Relaxed point defects in Ga12As2SbP9 (Cm)

Each is one defect in a periodic cell, named by the atoms that it adds and removes. Nearby atoms may have rearranged, and its site needn't be the most stable one. Unless it was free, the lattice is the bulk crystal's, which may come from another functional.

One Sb vacancy (As6Ga36P27Sb2, charge -2, atomic moments summing to 0.6 μB), loosely relaxed in r2SCAN+rVV10:
71
Lattice="0 11.6763 0 10.1173 5.8381 -0.0027 0.0034 0 -12.8572" pbc="T T T"
Ga 5.609 5.839 -12.849
Ga 5.639 9.756 -12.823
Ga 5.636 13.615 -12.813
Ga 9.279 11.67 -12.41
As 2.274 3.929 -10.489
As 2.239 7.705 -10.483
As 2.165 11.661 -10.494
P 5.594 5.825 -10.449
Sb 8.891 8.04 -10.421
P 5.586 9.77 -10.434
P 5.558 13.579 -10.423
Sb 8.918 15.276 -10.42
Ga 0.654 5.765 -9.928
Ga 4.419 11.667 -9.665
Ga 1.19 1.983 -9.569
Ga 4.53 3.88 -9.629
Ga 4.529 7.766 -9.634
Ga 7.772 10.379 -9.555
Ga 7.744 12.971 -9.574
Ga 7.746 5.811 -9.55
Ga 1.198 9.661 -9.544
P 1.076 5.84 -7.341
P 4.488 11.682 -7.251
P 1.145 1.956 -7.195
P 4.498 3.894 -7.237
P 7.851 5.839 -7.183
P 4.499 7.785 -7.238
P 1.154 9.727 -7.18
P 7.836 9.786 -7.198
P 7.848 13.582 -7.207
Ga 2.231 3.949 -6.457
Ga 2.236 7.73 -6.452
Ga 8.987 7.821 -6.467
Ga 8.991 15.539 -6.457
Ga 5.601 5.838 -6.427
Ga 5.605 9.745 -6.418
Ga 2.269 11.686 -6.414
Ga 9.023 11.684 -6.374
Ga 5.618 13.618 -6.422
P 2.276 3.898 -4.055
P 2.28 7.769 -4.052
P 9.001 7.795 -4.076
P 9.007 15.539 -4.069
P 5.612 5.836 -4.046
P 5.62 9.737 -4.031
P 2.271 11.676 -4.039
P 9.043 11.671 -4.032
P 5.623 13.609 -4.033
Ga 1.139 1.954 -3.28
Ga 7.88 5.828 -3.331
Ga 1.146 9.717 -3.28
Ga 7.883 9.754 -3.257
Ga 4.519 3.881 -3.219
Ga 1.165 5.834 -3.217
Ga 4.519 7.789 -3.216
Ga 4.509 11.675 -3.203
Ga 7.881 13.583 -3.248
P 1.175 1.971 -0.907
As 7.892 5.838 -0.886
P 1.227 5.856 -0.867
P 1.189 9.735 -0.908
P 4.549 3.879 -0.828
P 4.556 7.808 -0.824
As 7.935 9.86 -0.81
P 4.508 11.686 -0.814
As 7.944 13.502 -0.801
Ga 2.309 3.898 -0.084
Ga 2.312 7.803 -0.083
Ga 9.058 7.833 -0.148
Ga 2.251 11.693 -0.103
Ga 9.075 15.526 -0.148

One Ga vacancy (As6Ga35P27Sb3, charge -3), relaxed in r2SCAN+rVV10:
71
Lattice="0 11.6763 0 10.1173 5.8381 -0.0027 0.0034 0 -12.8572" pbc="T T T"
Sb 8.97 11.654 -10.879
As 2.273 3.927 -10.479
As 2.281 7.763 -10.479
Sb 8.943 7.812 -10.473
As 2.301 11.692 -10.477
P 5.62 13.617 -10.451
Sb 8.973 15.538 -10.479
P 5.561 5.823 -10.447
P 5.597 9.716 -10.447
Ga 4.56 11.675 -9.656
Ga 1.217 1.966 -9.552
Ga 4.523 3.859 -9.642
Ga 1.068 5.847 -9.565
Ga 4.528 7.785 -9.636
Ga 7.696 5.826 -9.518
Ga 1.241 9.728 -9.548
Ga 7.756 9.868 -9.529
Ga 7.788 13.476 -9.545
P 1.149 1.956 -7.181
P 4.506 3.888 -7.236
P 1.136 5.846 -7.185
P 7.836 5.841 -7.166
P 4.507 7.785 -7.235
P 1.16 9.741 -7.18
P 7.84 9.752 -7.167
P 4.51 11.683 -7.243
P 7.855 13.613 -7.177
Ga 2.269 3.909 -6.385
Ga 5.589 5.836 -6.393
Ga 2.271 7.782 -6.39
Ga 8.992 7.801 -6.428
Ga 5.597 9.738 -6.391
Ga 2.281 11.69 -6.388
Ga 9.003 11.681 -6.375
Ga 5.613 13.623 -6.386
Ga 9.002 15.563 -6.427
P 8.995 7.787 -4.063
P 9.006 15.552 -4.061
P 2.258 3.904 -4.009
P 5.58 5.831 -4.027
P 2.254 7.776 -4.017
P 5.587 9.725 -4.026
P 2.273 11.686 -4.011
P 9.003 11.66 -4.037
P 5.612 13.618 -4.016
Ga 7.855 5.828 -3.333
Ga 1.127 1.956 -3.232
Ga 4.497 3.874 -3.172
Ga 4.489 7.785 -3.185
Ga 1.14 9.734 -3.238
Ga 7.835 9.717 -3.217
Ga 4.514 11.676 -3.166
Ga 7.867 13.61 -3.205
Ga 1.127 5.841 -3.139
P 1.137 1.988 -0.864
As 7.857 5.831 -0.907
P 1.164 9.743 -0.87
P 4.49 3.865 -0.792
P 0.985 5.877 -0.81
P 4.485 7.787 -0.801
As 7.932 9.96 -0.825
P 4.517 11.685 -0.784
As 8.03 13.358 -0.811
Ga 8.963 7.885 -0.227
Ga 8.998 15.472 -0.236
Ga 2.211 4.006 -0.122
Ga 2.22 7.72 -0.124
Ga 2.254 11.711 -0.1
Ga 5.573 5.825 -0.011
Ga 5.669 9.706 -0.024
Ga 5.726 13.635 -0.03

One Ga vacancy (As6Ga35P27Sb3, charge -2, atomic moments summing to 0.6 μB), loosely relaxed in r2SCAN+rVV10:
71
Lattice="0 11.6763 0 10.1173 5.8381 -0.0027 0.0034 0 -12.8572" pbc="T T T"
Sb 9.002 11.652 -11.007
As 2.29 3.906 -10.478
As 2.285 7.758 -10.473
Sb 8.959 7.819 -10.465
As 2.268 11.681 -10.468
Sb 8.984 15.51 -10.475
P 5.562 5.833 -10.442
P 5.572 9.732 -10.436
P 5.585 13.617 -10.446
Ga 4.529 3.872 -9.614
Ga 1.077 5.819 -9.574
Ga 4.527 7.779 -9.606
Ga 4.521 11.677 -9.64
Ga 1.226 1.962 -9.527
Ga 7.679 5.811 -9.5
Ga 1.243 9.706 -9.524
Ga 7.721 9.89 -9.51
Ga 7.738 13.416 -9.539
P 1.152 1.957 -7.167
P 4.506 3.89 -7.221
P 1.133 5.84 -7.199
P 7.835 5.838 -7.158
P 4.507 7.788 -7.217
P 1.161 9.735 -7.166
P 7.834 9.756 -7.164
P 4.503 11.684 -7.236
P 7.846 13.598 -7.182
Ga 2.269 3.912 -6.385
Ga 5.589 5.837 -6.387
Ga 2.267 7.773 -6.392
Ga 8.995 7.804 -6.433
Ga 5.593 9.744 -6.383
Ga 2.278 11.688 -6.387
Ga 9.01 11.68 -6.385
Ga 5.607 13.62 -6.385
Ga 9.002 15.555 -6.439
P 8.994 7.793 -4.064
P 9.015 11.668 -4.054
P 9.005 15.551 -4.07
P 2.261 3.903 -4.011
P 5.586 5.835 -4.025
P 2.261 7.776 -4.02
P 5.595 9.735 -4.017
P 2.268 11.684 -4.016
P 5.612 13.616 -4.017
Ga 7.858 5.829 -3.34
Ga 1.14 9.73 -3.253
Ga 1.13 1.956 -3.245
Ga 4.503 3.879 -3.189
Ga 1.134 5.842 -3.154
Ga 4.497 7.79 -3.198
Ga 7.851 9.743 -3.238
Ga 4.505 11.68 -3.176
Ga 7.867 13.603 -3.229
P 1.158 1.988 -0.876
As 7.863 5.839 -0.908
P 1.179 9.745 -0.882
P 4.51 3.886 -0.806
P 1.002 5.878 -0.812
P 4.503 7.793 -0.812
As 7.915 9.95 -0.812
P 4.498 11.695 -0.792
As 8.013 13.368 -0.814
Ga 9.006 7.88 -0.212
Ga 9.03 15.485 -0.224
Ga 2.235 3.998 -0.121
Ga 2.237 7.736 -0.118
Ga 2.246 11.711 -0.087
Ga 5.585 5.84 -0.003
Ga 5.633 9.732 -0.004
Ga 5.696 13.638 -0.022

One interstitial P atom (As6Ga36P28Sb3, charge +1), loosely relaxed in r2SCAN+rVV10:
73
Lattice="0 11.6763 0 10.1173 5.8381 -0.0027 0.0034 0 -12.8572" pbc="T T T"
Ga 5.588 9.761 -12.843
Ga 5.593 13.647 -12.826
P 5.397 5.929 -10.551
Sb 9.079 15.436 -10.586
As 2.301 3.984 -10.508
As 2.252 7.872 -10.461
Sb 9.013 11.573 -10.489
As 2.291 11.763 -10.468
P 5.541 9.793 -10.449
P 5.598 13.676 -10.435
Sb 8.961 7.728 -10.27
Ga 7.436 5.443 -9.721
Ga 4.516 3.927 -9.627
Ga 4.491 7.881 -9.609
Ga 4.534 11.743 -9.613
Ga 1.324 2.068 -9.493
Ga 1.247 5.902 -9.504
Ga 7.624 9.722 -9.457
Ga 1.244 9.849 -9.468
Ga 7.734 13.539 -9.525
P 9.237 6.372 -8.006
P 7.503 5.231 -7.397
P 4.58 3.942 -7.249
P 1.198 5.881 -7.166
P 4.51 7.859 -7.238
P 4.506 11.701 -7.234
P 7.859 13.475 -7.184
P 1.397 2.116 -7.149
P 1.138 9.785 -7.142
P 7.83 9.792 -7.147
Ga 9.24 8.082 -6.456
Ga 2.429 4.021 -6.361
Ga 5.52 5.924 -6.379
Ga 2.279 7.84 -6.402
Ga 5.597 9.781 -6.367
Ga 9.056 11.637 -6.416
Ga 2.293 11.739 -6.375
Ga 5.612 13.632 -6.423
Ga 9.002 15.346 -6.429
P 9.039 7.767 -4.131
P 9.034 11.646 -4.062
P 5.603 13.637 -4.061
P 9.019 15.532 -4.088
P 2.292 3.918 -4.004
P 5.589 5.871 -4.033
P 2.283 7.798 -4.041
P 5.607 9.758 -4.013
P 2.288 11.696 -4.015
Ga 7.869 5.825 -3.42
Ga 7.856 13.586 -3.364
Ga 1.148 1.96 -3.265
Ga 1.161 5.861 -3.261
Ga 1.165 9.74 -3.288
Ga 7.881 9.692 -3.335
Ga 4.523 3.898 -3.214
Ga 4.502 7.824 -3.208
Ga 4.521 11.707 -3.195
As 7.833 5.808 -0.961
P 1.166 1.963 -0.872
P 1.187 5.871 -0.898
As 7.868 9.676 -0.879
P 1.192 9.758 -0.924
As 7.836 13.573 -0.945
P 4.498 3.894 -0.837
P 4.484 7.832 -0.833
P 4.507 11.708 -0.808
Ga 9.069 15.522 -0.292
Ga 9.078 11.647 -0.202
Ga 2.258 3.925 -0.103
Ga 5.539 5.867 -0.069
Ga 9.063 7.695 -0.131
Ga 2.251 7.821 -0.075
Ga 2.266 11.699 -0.08

One interstitial P atom (As6Ga36P28Sb3, charge +3), loosely relaxed in r2SCAN+rVV10:
73
Lattice="0 11.6763 0 10.1173 5.8381 -0.0027 0.0034 0 -12.8572" pbc="T T T"
Ga 5.602 5.858 -12.836
Ga 5.589 13.63 -12.839
As 2.273 3.893 -10.47
Sb 8.994 7.728 -10.45
As 2.311 7.853 -10.525
P 5.344 9.757 -10.529
As 2.285 11.599 -10.524
Sb 9.015 11.743 -10.451
Sb 8.985 15.564 -10.469
P 5.557 5.851 -10.44
P 5.537 13.635 -10.443
Ga 7.389 9.698 -9.663
Ga 4.53 3.905 -9.579
Ga 4.501 7.752 -9.595
Ga 4.483 11.742 -9.588
Ga 1.383 1.844 -9.5
Ga 1.374 5.936 -9.509
Ga 1.214 9.715 -9.469
Ga 7.627 5.778 -9.409
Ga 7.614 13.667 -9.422
P 9.687 9.749 -8.797
P 1.184 1.935 -7.159
P 4.521 3.9 -7.211
P 1.179 5.829 -7.167
P 4.516 7.762 -7.232
P 7.978 9.71 -7.234
P 4.512 11.713 -7.234
P 7.84 5.809 -7.107
P 1.157 9.719 -7.143
P 7.832 13.641 -7.117
Ga 2.315 3.886 -6.366
Ga 5.601 5.828 -6.353
Ga 9.039 7.699 -6.379
Ga 2.296 7.801 -6.364
Ga 5.476 9.737 -6.417
Ga 2.289 11.641 -6.363
Ga 9.033 11.75 -6.375
Ga 5.596 13.646 -6.351
Ga 9.019 15.559 -6.377
P 5.629 9.731 -4.069
P 2.3 3.884 -4.01
P 5.617 5.828 -4.005
P 2.297 7.779 -4.014
P 9.041 7.77 -4.043
P 2.289 11.66 -4.013
P 9.037 11.673 -4.038
P 5.61 13.631 -4.004
P 9.018 15.556 -4.027
Ga 7.887 9.721 -3.368
Ga 1.179 1.94 -3.27
Ga 1.178 5.828 -3.269
Ga 7.875 5.834 -3.312
Ga 1.152 9.718 -3.27
Ga 7.867 13.608 -3.307
Ga 4.523 3.893 -3.176
Ga 4.534 7.773 -3.223
Ga 4.527 11.683 -3.227
P 1.211 1.96 -0.895
P 1.2 5.831 -0.895
As 7.872 5.861 -0.87
P 1.183 9.73 -0.907
As 7.822 9.735 -0.931
As 7.861 13.621 -0.865
P 4.53 3.907 -0.792
P 4.506 7.779 -0.839
P 4.504 11.701 -0.843
Ga 9.102 7.835 -0.24
Ga 9.088 11.639 -0.24
Ga 9.083 15.575 -0.194
Ga 2.289 3.899 -0.095
Ga 2.264 7.792 -0.133
Ga 5.538 9.743 -0.067
Ga 2.266 11.669 -0.134

One interstitial P atom (As6Ga36P28Sb3, charge -1), loosely relaxed in r2SCAN+rVV10:
73
Lattice="0 11.6763 0 10.1173 5.8381 -0.0027 0.0034 0 -12.8572" pbc="T T T"
Ga 5.548 5.824 -12.816
Ga 5.593 9.73 -12.828
Ga 5.557 13.611 -12.793
As 2.434 8.06 -10.701
As 2.255 3.949 -10.545
As 2.256 11.766 -10.463
Sb 8.96 15.565 -10.459
P 5.528 5.834 -10.421
Sb 8.962 7.789 -10.442
P 5.642 9.767 -10.445
Sb 9.089 11.697 -10.417
P 5.541 13.624 -10.407
Ga 1.448 6.122 -9.808
Ga 4.455 3.885 -9.59
Ga 4.581 7.835 -9.634
Ga 4.508 11.655 -9.63
Ga 1.201 2.045 -9.47
Ga 7.659 5.835 -9.5
Ga 1.224 9.796 -9.545
Ga 7.747 9.77 -9.454
Ga 7.677 13.593 -9.508
P 2.179 6.065 -7.672
P 0.503 4.762 -7.361
P 4.547 7.814 -7.255
P 1.11 1.663 -7.157
P 4.366 3.791 -7.204
P 7.744 5.76 -7.162
P 1.088 9.696 -7.202
P 4.498 11.618 -7.242
P 7.815 13.55 -7.164
P 7.763 9.636 -7.129
Ga 5.468 5.771 -6.448
Ga 8.949 7.684 -6.449
Ga 2.316 7.913 -6.424
Ga 5.585 9.692 -6.409
Ga 2.28 11.522 -6.415
Ga 5.557 13.582 -6.427
Ga 8.937 15.51 -6.45
Ga 2.14 3.566 -6.27
Ga 8.861 11.584 -6.345
P 5.547 5.798 -4.075
P 8.973 7.746 -4.081
P 2.248 7.762 -4.064
P 8.968 15.538 -4.084
P 2.253 3.83 -3.958
P 5.571 9.707 -4.042
P 2.262 11.634 -4.046
P 8.954 11.668 -4.017
P 5.563 13.575 -4.046
Ga 7.808 5.81 -3.363
Ga 1.099 1.884 -3.266
Ga 1.11 5.809 -3.303
Ga 1.106 9.714 -3.305
Ga 7.83 9.698 -3.337
Ga 7.807 13.608 -3.314
Ga 4.503 3.847 -3.201
Ga 4.498 7.753 -3.24
Ga 4.483 11.639 -3.185
P 1.126 9.76 -0.952
P 1.142 1.92 -0.903
As 7.804 5.836 -0.926
P 1.174 5.853 -0.925
P 4.531 7.781 -0.868
As 7.849 9.737 -0.911
As 7.812 13.618 -0.894
P 4.495 3.871 -0.82
P 4.48 11.665 -0.8
Ga 2.277 7.847 -0.231
Ga 9.033 7.773 -0.164
Ga 9.026 15.569 -0.179
Ga 2.244 3.871 -0.125
Ga 2.234 11.669 -0.063
Ga 9.063 11.687 -0.149

One interstitial P atom (As6Ga36P28Sb3, charge -3), loosely relaxed in r2SCAN+rVV10:
73
Lattice="0 11.6763 0 10.1173 5.8381 -0.0027 0.0034 0 -12.8572" pbc="T T T"
Ga 5.663 13.577 -12.84
Ga 2.755 8.533 -12.598
Ga 4.846 9.687 -12.576
As 2.318 3.885 -10.494
P 5.539 5.904 -10.463
Sb 9.01 7.797 -10.513
As 2.332 11.684 -10.488
Sb 9.001 11.685 -10.53
Sb 9.012 15.594 -10.459
P 5.613 13.638 -10.435
As 2.273 7.8 -10.344
P 5.581 9.756 -10.342
Ga 4.564 3.924 -9.65
Ga 7.677 5.871 -9.552
Ga 4.562 11.709 -9.583
Ga 1.26 1.939 -9.531
Ga 1.219 5.803 -9.516
Ga 4.525 7.824 -9.522
Ga 7.739 9.75 -9.521
Ga 1.256 9.768 -9.463
Ga 7.741 13.628 -9.508
P 1.182 1.951 -7.173
P 4.549 3.912 -7.249
P 1.194 5.834 -7.167
P 7.847 5.854 -7.19
P 4.535 7.811 -7.162
P 7.88 9.741 -7.177
P 4.535 11.718 -7.211
P 7.878 13.63 -7.17
P 1.174 9.767 -7.131
Ga 2.325 3.889 -6.397
Ga 5.619 5.853 -6.357
Ga 2.291 7.803 -6.367
Ga 9.021 7.788 -6.435
Ga 5.638 9.778 -6.371
Ga 2.315 11.699 -6.367
Ga 9.039 11.678 -6.435
Ga 5.635 13.652 -6.38
Ga 9.014 15.592 -6.427
P 9.035 7.76 -4.08
P 9.038 11.67 -4.09
P 9.035 15.566 -4.07
P 2.331 3.859 -4.042
P 5.612 5.829 -4.003
P 2.304 7.764 -4.027
P 5.624 9.717 -4.044
P 2.321 11.659 -4.013
P 5.641 13.623 -4.022
Ga 1.172 1.931 -3.282
Ga 1.16 5.792 -3.286
Ga 7.872 5.823 -3.292
Ga 1.179 9.698 -3.264
Ga 7.899 9.726 -3.325
Ga 7.903 13.614 -3.316
Ga 4.579 11.653 -3.194
Ga 4.553 3.877 -3.147
Ga 4.527 7.742 -3
P 5.887 8.164 -1.053
P 1.329 5.757 -0.96
P 3.37 6.742 -1.004
P 1.173 1.953 -0.929
As 7.855 5.755 -0.875
As 7.837 9.719 -0.925
P 1.186 9.81 -0.905
As 7.94 13.559 -0.892
P 4.59 3.795 -0.776
P 4.518 11.725 -0.812
Ga 9.064 7.77 -0.269
Ga 9.232 11.575 -0.283
Ga 9.108 15.536 -0.194
Ga 2.313 3.817 -0.137
Ga 2.256 11.75 -0.135
Ga 5.449 5.975 -0.023

One interstitial P atom (As6Ga36P28Sb3, charge +2, atomic moments summing to 0.6 μB), loosely relaxed in r2SCAN+rVV10:
73
Lattice="0 11.6763 0 10.1173 5.8381 -0.0027 0.0034 0 -12.8572" pbc="T T T"
Ga 5.601 5.848 -12.821
Ga 5.593 13.625 -12.824
As 2.368 3.901 -10.483
Sb 9.032 7.695 -10.514
As 2.379 7.891 -10.515
P 5.542 9.738 -10.487
As 2.331 11.579 -10.502
Sb 9.097 11.804 -10.528
Sb 8.978 15.562 -10.466
P 5.584 5.856 -10.424
P 5.558 13.599 -10.429
Ga 4.6 3.897 -9.571
Ga 4.569 7.791 -9.573
Ga 4.536 11.671 -9.571
Ga 1.409 1.842 -9.521
Ga 1.437 5.965 -9.517
Ga 1.212 9.715 -9.464
Ga 7.652 5.798 -9.401
Ga 7.479 9.673 -9.35
Ga 7.637 13.641 -9.421
P 9.841 9.76 -9.24
P 1.144 1.939 -7.178
P 4.514 3.895 -7.207
P 1.142 5.837 -7.178
P 4.485 7.782 -7.207
P 4.486 11.682 -7.206
P 7.826 5.829 -7.103
P 1.147 9.724 -7.138
P 7.821 13.626 -7.117
P 7.727 9.724 -7.04
Ga 2.28 3.89 -6.403
Ga 5.574 5.844 -6.362
Ga 2.264 7.78 -6.368
Ga 8.99 7.777 -6.425
Ga 2.262 11.672 -6.368
Ga 8.98 11.679 -6.429
Ga 5.572 13.622 -6.362
Ga 9.006 15.563 -6.401
Ga 5.482 9.728 -6.306
P 9.017 7.78 -4.067
P 9.017 11.666 -4.071
P 2.282 3.884 -4.033
P 5.592 5.837 -4.009
P 2.274 7.776 -4.009
P 5.564 9.73 -3.973
P 2.264 11.668 -4.008
P 5.588 13.617 -4.01
P 9.003 15.559 -4.049
Ga 7.851 9.724 -3.369
Ga 1.151 1.947 -3.275
Ga 1.154 5.825 -3.281
Ga 7.857 5.838 -3.344
Ga 1.134 9.72 -3.27
Ga 7.853 13.608 -3.344
Ga 4.513 3.89 -3.195
Ga 4.501 7.768 -3.184
Ga 4.492 11.686 -3.185
P 1.208 1.956 -0.897
P 1.206 5.835 -0.905
As 7.856 5.856 -0.905
P 1.177 9.734 -0.902
As 7.833 9.741 -0.935
As 7.851 13.63 -0.904
P 4.534 3.9 -0.802
P 4.51 7.776 -0.806
P 4.502 11.694 -0.805
Ga 9.087 7.821 -0.262
Ga 9.085 11.662 -0.271
Ga 9.07 15.579 -0.199
Ga 2.294 3.898 -0.099
Ga 2.266 7.796 -0.118
Ga 2.263 11.668 -0.105
Ga 5.572 9.736 -0.03

One interstitial P atom (As6Ga36P28Sb3, charge -2, atomic moments summing to 0.6 μB), loosely relaxed in r2SCAN+rVV10:
73
Lattice="0 11.6763 0 10.1173 5.8381 -0.0027 0.0034 0 -12.8572" pbc="T T T"
Ga 5.399 5.867 -12.841
Ga 5.684 13.57 -12.816
Ga 2.818 8.522 -12.656
Ga 5.042 9.702 -12.615
As 2.311 3.881 -10.494
Sb 8.994 7.797 -10.49
As 2.329 11.694 -10.481
Sb 9.009 11.694 -10.517
P 5.529 5.883 -10.444
As 2.288 7.824 -10.382
P 5.617 13.629 -10.424
Sb 9.013 15.593 -10.446
P 5.578 9.75 -10.329
Ga 4.552 3.902 -9.641
Ga 4.555 11.709 -9.578
Ga 1.248 1.943 -9.522
Ga 1.237 5.817 -9.53
Ga 7.672 5.863 -9.541
Ga 4.521 7.813 -9.521
Ga 1.26 9.773 -9.467
Ga 7.74 9.759 -9.51
Ga 7.743 13.628 -9.498
P 1.172 1.956 -7.168
P 4.546 3.898 -7.249
P 1.191 5.839 -7.179
P 7.844 5.855 -7.184
P 4.533 7.798 -7.163
P 7.867 9.751 -7.168
P 4.531 11.709 -7.206
P 7.878 13.638 -7.161
P 1.18 9.769 -7.136
Ga 2.321 3.892 -6.406
Ga 5.616 5.835 -6.366
Ga 2.286 7.803 -6.379
Ga 9.01 7.797 -6.435
Ga 5.624 9.764 -6.371
Ga 2.31 11.706 -6.368
Ga 9.038 11.685 -6.437
Ga 5.635 13.642 -6.379
Ga 9.022 15.597 -6.43
P 9.02 7.781 -4.073
P 9.033 11.674 -4.085
P 9.048 15.573 -4.069
P 2.328 3.866 -4.047
P 5.625 5.805 -4.016
P 2.293 7.77 -4.036
P 5.605 9.717 -4.033
P 2.315 11.678 -4.012
P 5.644 13.615 -4.021
Ga 1.16 1.946 -3.283
Ga 1.16 5.794 -3.296
Ga 7.884 5.829 -3.304
Ga 1.19 9.716 -3.265
Ga 7.874 9.74 -3.316
Ga 7.907 13.626 -3.319
Ga 4.55 3.868 -3.157
Ga 4.563 11.663 -3.192
Ga 4.531 7.719 -3.074
P 3.377 6.722 -1.051
P 5.901 8.002 -1.08
P 1.325 5.745 -0.963
P 1.138 1.961 -0.926
As 7.843 5.786 -0.883
P 1.219 9.835 -0.899
As 7.806 9.775 -0.903
As 7.947 13.597 -0.894
P 4.569 3.756 -0.781
P 4.521 11.734 -0.805
Ga 9.23 11.627 -0.261
Ga 9.024 7.808 -0.232
Ga 9.127 15.557 -0.168
Ga 2.294 3.8 -0.127
Ga 2.258 11.78 -0.117

One interstitial As atom (As7Ga36P27Sb3, charge +1), loosely relaxed in r2SCAN+rVV10:
73
Lattice="0 11.6763 0 10.1173 5.8381 -0.0027 0.0034 0 -12.8572" pbc="T T T"
Ga 5.588 9.762 -12.84
Ga 5.596 13.652 -12.825
P 5.382 5.932 -10.56
Sb 9.075 15.437 -10.594
As 2.301 3.992 -10.508
As 2.253 7.874 -10.464
Sb 9.007 11.58 -10.482
As 2.292 11.767 -10.467
P 5.543 9.795 -10.447
P 5.598 13.68 -10.434
Sb 8.962 7.74 -10.311
Ga 7.439 5.477 -9.768
Ga 4.516 3.93 -9.623
Ga 4.491 7.885 -9.609
Ga 4.536 11.746 -9.615
Ga 1.321 2.079 -9.502
Ga 1.245 5.907 -9.504
Ga 7.63 9.719 -9.459
Ga 1.243 9.847 -9.474
Ga 7.732 13.548 -9.521
As 9.31 6.296 -7.989
P 7.405 5.125 -7.447
P 4.57 3.936 -7.247
P 1.195 5.881 -7.165
P 4.507 7.86 -7.238
P 4.513 11.7 -7.236
P 7.862 13.461 -7.182
P 1.399 2.116 -7.15
P 1.142 9.78 -7.141
P 7.833 9.78 -7.147
Ga 2.424 4.024 -6.358
Ga 5.513 5.927 -6.374
Ga 2.281 7.833 -6.393
Ga 9.24 8.085 -6.416
Ga 5.6 9.779 -6.367
Ga 9.054 11.626 -6.413
Ga 2.306 11.739 -6.373
Ga 5.613 13.632 -6.422
Ga 8.994 15.338 -6.428
P 9.043 7.779 -4.103
P 9.034 11.649 -4.059
P 5.603 13.639 -4.06
P 9.018 15.541 -4.09
P 2.291 3.922 -4.002
P 5.59 5.875 -4.032
P 2.282 7.8 -4.034
P 5.611 9.76 -4.013
P 2.29 11.7 -4.014
Ga 7.869 5.831 -3.415
Ga 7.856 13.591 -3.366
Ga 1.155 1.964 -3.254
Ga 1.159 5.863 -3.255
Ga 1.166 9.744 -3.289
Ga 7.879 9.702 -3.321
Ga 4.524 3.901 -3.215
Ga 4.503 7.828 -3.207
Ga 4.523 11.708 -3.193
As 7.831 5.807 -0.96
P 1.174 1.966 -0.868
P 1.186 5.873 -0.894
As 7.867 9.683 -0.871
P 1.194 9.762 -0.927
As 7.837 13.574 -0.948
P 4.499 3.896 -0.839
P 4.485 7.836 -0.835
P 4.511 11.711 -0.806
Ga 9.072 15.52 -0.296
Ga 9.078 11.651 -0.193
Ga 2.261 3.929 -0.1
Ga 5.534 5.87 -0.072
Ga 9.066 7.699 -0.15
Ga 2.251 7.824 -0.077
Ga 2.269 11.7 -0.078

One interstitial As atom (As7Ga36P27Sb3, charge +3), loosely relaxed in r2SCAN+rVV10:
73
Lattice="0 11.6763 0 10.1173 5.8381 -0.0027 0.0034 0 -12.8572" pbc="T T T"
Ga 5.571 9.746 -12.842
Ga 5.581 13.65 -12.84
As 2.342 4.013 -10.545
P 5.419 5.864 -10.518
As 2.323 7.681 -10.543
Sb 9.008 7.892 -10.472
As 2.25 11.692 -10.456
Sb 8.966 11.688 -10.481
Sb 8.993 15.506 -10.474
P 5.524 9.748 -10.446
P 5.54 13.638 -10.443
Ga 4.526 3.885 -9.592
Ga 7.465 5.845 -9.617
Ga 4.513 7.828 -9.587
Ga 4.522 11.694 -9.57
Ga 1.38 2.136 -9.524
Ga 1.193 5.838 -9.477
Ga 1.381 9.562 -9.523
Ga 7.606 9.798 -9.43
Ga 7.618 13.578 -9.422
As 9.919 5.867 -8.797
P 1.158 1.956 -7.166
P 4.506 3.892 -7.231
P 1.142 5.842 -7.152
P 7.897 5.845 -7.203
P 4.508 7.82 -7.232
P 1.162 9.729 -7.165
P 4.514 11.695 -7.209
P 7.817 9.772 -7.125
P 7.821 13.613 -7.118
Ga 2.295 3.938 -6.364
Ga 5.509 5.853 -6.409
Ga 2.291 7.751 -6.364
Ga 8.99 7.864 -6.384
Ga 5.583 9.759 -6.356
Ga 2.313 11.683 -6.365
Ga 9.003 11.69 -6.384
Ga 5.584 13.632 -6.356
Ga 8.995 15.518 -6.388
P 5.612 5.849 -4.06
P 9.018 15.569 -4.051
P 2.28 3.898 -4.016
P 2.277 7.786 -4.015
P 9.016 7.802 -4.046
P 5.588 9.748 -4.008
P 2.282 11.681 -4.014
P 9.004 11.682 -4.036
P 5.595 13.627 -4.008
Ga 7.87 5.846 -3.366
Ga 1.155 1.948 -3.278
Ga 1.137 5.842 -3.278
Ga 1.154 9.739 -3.278
Ga 7.847 9.738 -3.319
Ga 7.854 13.632 -3.324
Ga 4.519 3.898 -3.221
Ga 4.517 7.797 -3.223
Ga 4.505 11.689 -3.176
P 1.182 1.958 -0.904
P 1.166 5.852 -0.917
As 7.823 5.862 -0.931
P 1.19 9.75 -0.903
As 7.839 9.751 -0.88
As 7.847 13.654 -0.886
P 4.497 3.901 -0.84
P 4.498 7.81 -0.842
P 4.503 11.7 -0.785
Ga 2.255 3.916 -0.15
Ga 2.258 7.787 -0.15
Ga 9.072 7.78 -0.243
Ga 9.064 11.699 -0.205
Ga 9.079 15.622 -0.246
Ga 5.544 5.858 -0.056
Ga 2.253 11.694 -0.104
